Relaxed crystal structures

MnCr5O16 (P21/c), relaxed in r2SCAN+U:
{"group": "P2_1/c", "cell": {"a": 10.718, "b": 7.896, "c": 8.886, "beta": 127}, "sites": [["Mn", "2a", 0, 0, 0], ["Cr", "2b", 0.5, 0, 0], ["Cr", "4e", 0.1491, 0.1798, 0.8004], ["Cr", "4e", 0.6519, 0.1763, 0.8021], ["O", "4e", 0.0331, 0.0555, 0.8206], ["O", "4e", 0.0433, 0.225, 0.0886], ["O", "4e", 0.2125, 0.5509, 0.6783], ["O", "4e", 0.5341, 0.0532, 0.8239], ["O", "4e", 0.5474, 0.2298, 0.0931], ["O", "4e", 0.7124, 0.5573, 0.677], ["O", "4e", 0.228, 0.1868, 0.4607], ["O", "4e", 0.7331, 0.19, 0.4622]]}

MnCr5O16 (P21/c), relaxed in r2SCAN:
{"group": "P2_1/c", "cell": {"a": 10.701, "b": 7.891, "c": 8.89, "beta": 126.92}, "sites": [["Mn", "2a", 0, 0, 0], ["Cr", "2b", 0.5, 0, 0], ["Cr", "4e", 0.1497, 0.1811, 0.8017], ["Cr", "4e", 0.6526, 0.1777, 0.8032], ["O", "4e", 0.0336, 0.057, 0.8223], ["O", "4e", 0.044, 0.2234, 0.0904], ["O", "4e", 0.2112, 0.5525, 0.6767], ["O", "4e", 0.5347, 0.0545, 0.8252], ["O", "4e", 0.5481, 0.2281, 0.0944], ["O", "4e", 0.7115, 0.5585, 0.6758], ["O", "4e", 0.2287, 0.1855, 0.4618], ["O", "4e", 0.7336, 0.1885, 0.463]]}

MnCr5O16 (P-1), relaxed in r2SCAN+U:
{"group": "P-1", "cell": {"a": 5.371, "b": 7.136, "c": 7.852, "alpha": 90, "beta": 89.86, "gamma": 89.83}, "sites": [["Mn", "1a", 0, 0, 0], ["Cr", "1h", 0.5, 0.5, 0.5], ["Cr", "2i", 0.0063, 0.2995, 0.6812], ["Cr", "2i", 0.4983, 0.1966, 0.177], ["O", "2i", 0.0024, 0.4568, 0.8174], ["O", "2i", 0.0021, 0.9128, 0.2259], ["O", "2i", 0.2344, 0.6734, 0.4485], ["O", "2i", 0.2464, 0.1773, 0.0525], ["O", "2i", 0.2462, 0.8219, 0.945], ["O", "2i", 0.2719, 0.3199, 0.5662], ["O", "2i", 0.4927, 0.4057, 0.2751], ["O", "2i", 0.4967, 0.0362, 0.3101]]}

MnCr5O16 (P2/m), relaxed in r2SCAN+U:
{"group": "P2/m", "cell": {"a": 8.617, "b": 5.374, "c": 6.333, "beta": 90.81}, "sites": [["Mn", "1a", 0, 0, 0], ["Cr", "1e", 0.5, 0.5, 0], ["Cr", "2m", 0.3564, 0, 0.2379], ["Cr", "2n", 0.863, 0.5, 0.2411], ["O", "2m", 0.2154, 0, 0.0586], ["O", "2n", 0.7184, 0.5, 0.0685], ["O", "2m", 0.2936, 0, 0.4672], ["O", "2n", 0.8028, 0.5, 0.4727], ["O", "4o", 0.4675, 0.2548, 0.2038], ["O", "4o", 0.972, 0.2432, 0.2071]]}
